Relaxed surfaces of TiSeS (R3m)

Miller indices refer to the conventional cell with roughly a = 7.1 Å, c = 17.3 Å. A slab's termination, or an adsorbate's site, needn't be the most stable one. Unless it was free, the lattice is the bulk crystal's, which may come from another functional.

A (01-12) slab (12 S, 12 Se and 12 Ti atoms), relaxed in r2SCAN+rVV10 with the first 12 atoms held:
36
Lattice="7.0629 0 0 0 7.0556 0 0 0 27.2677" pbc="T T F"
Ti 0 3.389 12.342
S 1.701 1.621 12.411
S 5.362 1.621 12.411
Se 1.813 5.143 12.395
Se 5.25 5.143 12.395
Ti 0 7.051 12.464
Se 3.531 3.423 14.824
S 0 6.974 14.815
Ti 1.785 1.603 14.865
Ti 5.278 1.603 14.865
Se 0 3.455 14.913
S 3.531 7 14.926
Se 1.827 1.631 7.128
Se 5.236 1.631 7.128
S 1.903 5.145 7.443
S 5.16 5.145 7.443
Ti 3.531 7.015 7.62
Ti 3.531 3.332 7.676
Ti 1.702 5.127 9.832
Ti 5.361 5.127 9.832
Se 0 6.976 9.83
S 0 3.449 9.925
S 3.531 3.448 9.95
Se 3.531 6.975 10.037
S 1.826 5.153 17.277
S 5.237 5.153 17.277
Ti 3.531 6.961 17.348
Se 1.712 1.622 17.417
Se 5.351 1.622 17.417
Ti 3.531 3.412 17.439
Ti 1.629 5.13 19.563
Ti 5.434 5.13 19.563
S 3.531 3.551 19.792
Se 3.531 6.863 19.928
S 0 3.571 20.041
Se 0 6.905 20

A (11-20) slab (12 S, 12 Se and 12 Ti atoms), relaxed in r2SCAN+rVV10:
36
Lattice="7.0556 0 0 -0.0146 9.9832 0 0 0 25.388" pbc="T T F"
S 1.671 0.008 7.348
Se 5.196 0.04 7.32
Ti 1.624 2.183 7.775
S 7.003 2.448 9.144
Se 3.456 2.564 9.114
Se 6.97 7.36 9.074
Ti 3.497 9.701 9.074
Ti 6.872 9.724 9.071
S 3.425 7.469 9.164
Ti 5.128 7.315 10.749
S 1.674 0.026 10.772
Se 1.641 4.972 10.896
Se 5.185 9.944 10.891
Ti 1.592 2.34 11.041
S 5.173 4.959 10.991
Se 3.454 2.446 12.694
S 6.992 2.504 12.694
Ti 3.42 5.132 12.694
Ti 6.941 5.076 12.694
S 3.548 7.437 12.694
Se 6.912 7.524 12.694
Ti 1.592 2.34 14.347
S 5.173 4.959 14.398
Se 1.641 4.972 14.492
Se 5.185 9.944 14.497
S 1.674 0.026 14.616
Ti 5.128 7.315 14.639
S 7.003 2.448 16.244
S 3.425 7.469 16.224
Se 3.456 2.564 16.274
Se 6.97 7.36 16.314
Ti 3.497 9.701 16.314
Ti 6.872 9.724 16.317
Ti 1.624 2.183 17.613
S 1.671 0.008 18.04
Se 5.196 0.04 18.068

A (01-12) slab (12 S, 12 Se and 12 Ti atoms), relaxed in r2SCAN+rVV10 with the first 12 atoms held:
36
Lattice="7.0629 0 0 0 7.0556 0 0 0 27.3235" pbc="T T F"
S 0 6.988 12.342
Ti 1.785 1.617 12.391
Ti 5.278 1.617 12.391
Se 3.531 3.437 12.351
Se 0 3.469 12.44
S 3.531 7.015 12.452
Se 1.719 1.623 14.913
Se 5.344 1.623 14.913
S 1.831 5.156 14.93
S 5.232 5.156 14.93
Ti 3.531 6.924 14.86
Ti 3.531 3.531 14.982
S 3.531 3.62 7.142
Se 3.531 6.967 7.305
Se 0 6.91 7.352
S 0 3.576 7.482
Ti 1.905 5.171 7.641
Ti 5.158 5.171 7.641
Ti 0 3.354 9.823
Ti 0 0.032 9.929
S 1.718 1.648 9.939
S 5.345 1.648 9.939
Se 1.796 5.172 10.052
Se 5.266 5.172 10.052
Se 0 6.952 17.221
S 0 3.48 17.296
S 3.531 3.451 17.364
Ti 1.822 5.139 17.396
Ti 5.24 5.139 17.396
Se 3.531 6.992 17.461
Ti 0 0.075 19.64
Ti 0 3.231 19.566
Se 1.699 5.137 19.93
Se 5.364 5.137 19.93
S 1.629 1.632 20.006
S 5.434 1.632 20.006

A (02-21) slab (16 S, 16 Se and 16 Ti atoms), relaxed in r2SCAN+rVV10 with the first 17 atoms held:
48
Lattice="7.0629 0 0 -3.5314 11.6948 0 0 0 26.7459" pbc="T T F"
Se 0 9.433 11.774
Se 3.531 9.5 11.841
Se 1.719 3.572 11.854
Se 5.344 3.572 11.854
Ti 3.531 1.963 12.555
Ti -1.747 7.804 12.588
Ti 1.747 7.804 12.588
S 3.531 6.26 13.262
S 1.831 0.393 13.373
S 5.232 0.393 13.373
S 0 6.331 13.351
Ti 0 10.641 14.114
Se 0 3.053 14.786
Se 3.531 3.12 14.853
Se -1.813 8.886 14.866
Se 1.813 8.886 14.866
Ti 0 7.277 15.566
S 5.348 1.17 7.357
Se -2.205 9.793 8.233
Ti 2.957 11.275 8.449
Se 0.031 4.015 8.691
Se 3.485 4.072 8.704
Se 1.413 9.536 8.85
Ti 5.368 2.451 9.355
Ti 1.756 2.587 9.721
Ti 3.457 8.398 9.691
S -0.036 0.921 10.258
S -1.846 6.813 10.28
S 3.434 1.024 10.357
S 1.829 6.729 10.384
Ti 3.623 5.311 11.065
Ti 1.794 1.427 15.546
Ti 5.32 1.409 15.572
S 1.7 5.614 16.284
S 5.366 5.61 16.285
S -0.003 11.568 16.27
S 3.532 11.578 16.263
Ti 0.01 4.125 17.201
Se 1.848 2.466 17.942
Se 5.227 2.455 17.933
Se -0.003 8.316 17.911
Se 3.53 8.358 17.919
Ti 0.014 0.892 18.354
Ti -1.907 6.593 18.354
Ti 1.911 6.597 18.358
S -0.001 5.266 19.245
S 3.531 5.396 19.461
S 3.538 11.271 19.977

A (10-11) slab (8 S, 8 Se and 8 Ti atoms), relaxed in r2SCAN+rVV10 with the first 8 atoms held:
24
Lattice="7.0629 0 0 -3.5314 6.1082 0 0 0 26.2316" pbc="T T F"
Ti 0 5.934 11.713
Se 1.719 0.881 13.116
Se 5.344 0.881 13.116
S 3.531 3.914 13.217
S 0 4.019 13.174
Ti 3.531 2.037 14.635
Ti -1.747 4.925 14.565
Ti 1.747 4.925 14.565
Se 1.789 2.847 7.334
S 0.222 5.877 7.505
S 3.628 5.923 7.493
Ti 1.852 0.763 8.684
Ti 5.546 0.506 8.92
Ti 0.379 3.939 8.95
Se 3.733 1.847 10.211
S -1.505 4.861 10.171
Se 0.112 1.836 10.275
S 1.909 4.855 10.403
S 1.81 2.904 16.031
S 5.274 2.904 16.004
Se -0.002 5.92 16.104
Se 3.54 6.083 16.078
Ti 3.548 3.925 17.235
Se 3.635 3.84 19.437
